Relaxed structures: ScInTe2

Films of ScInTe2 were cut with (10-10) or (11-20) faces. Each has the bulk's composition, and bare surfaces. Indices refer to the conventional cell of the ordered crystal (R-3m). The in-plane lattice was held at the bulk's, and all atoms relaxed.

The (10-10) surface of ScInTe2 (R-3m), 10.8 Å film, relaxed in PBEsol:
36
Lattice="4.1425 0 0 0 23.432 0 0 0 22.5669" pbc="T T F"
Te 2.071 14.692 6.318
In 2.071 19.82 6.659
Sc 2.071 7.925 6.847
Te 2.071 1.442 6.854
Te 0 9.651 7.276
In 0 3.227 7.842
Sc 0 15.802 7.881
Te 0 21.652 8.005
In 2.071 12.334 8.243
Te 2.071 5.978 8.649
Te 2.071 17.552 9.062
Sc 2.071 23.333 9.203
Sc 0 7.874 9.78
Te 0 13.998 10.031
In 0 19.691 10.371
Te 0 1.564 10.461
Te 2.071 9.554 10.838
In 2.071 3.905 11.283
Sc 2.071 15.621 11.283
Te 2.071 21.689 11.729
Te 0 6.247 12.106
In 0 11.552 12.196
Te 0 17.244 12.536
Sc 0 23.369 12.786
Sc 2.071 7.909 13.364
Te 2.071 13.691 13.505
Te 2.071 1.833 13.918
In 2.071 18.909 14.324
Te 0 9.591 14.562
In 0 4.584 14.725
Sc 0 15.441 14.686
Te 0 21.592 15.291
Te 2.071 6.369 15.713
Sc 2.071 23.318 15.72
In 2.071 11.423 15.908
Te 2.071 16.551 16.249

The (11-20) surface of ScInTe2 (R-3m), 10.4 Å film, relaxed in PBEsol:
20
Lattice="8.1686 -0.003 0 -2.0983 6.8614 0 0 0 21.2852" pbc="T T F"
In 4.084 -0.001 6.397
Te 1.126 1.75 6.415
Te 4.944 5.108 6.415
Sc -1.049 3.431 6.887
In 3.035 3.429 8.363
Sc 0 0 8.475
Te 5.789 1.718 8.617
Te 0.281 5.141 8.617
In 4.084 -0.001 10.643
Te 1.209 1.617 10.643
Sc -1.049 3.431 10.643
Te 4.861 5.242 10.643
Te 5.789 1.718 12.668
Te 0.281 5.141 12.668
Sc 0 0 12.81
In 3.035 3.429 12.922
Sc -1.049 3.431 14.398
In 4.084 -0.001 14.888
Te 1.126 1.75 14.87
Te 4.944 5.108 14.87

The (11-20) surface of ScInTe2 (R-3m), 10.4 Å film, relaxed in r2SCAN:
20
Lattice="8.3251 -0.009 0 -2.1434 7.0091 0 0 0 21.2852" pbc="T T F"
In 4.163 -0.004 6.303
Te 1.101 1.804 6.325
Te 5.081 5.196 6.325
Sc -1.072 3.505 6.832
In 3.091 3.5 8.3
Sc 0 0 8.413
Te 5.93 1.747 8.566
Te 0.252 5.253 8.566
In 4.163 -0.004 10.643
Te 1.168 1.636 10.643
Sc -1.072 3.505 10.643
Te 5.013 5.364 10.643
Te 5.93 1.747 12.719
Te 0.252 5.253 12.719
Sc 0 0 12.872
In 3.091 3.5 12.985
Sc -1.072 3.505 14.453
In 4.163 -0.004 14.982
Te 1.101 1.804 14.961
Te 5.081 5.196 14.961
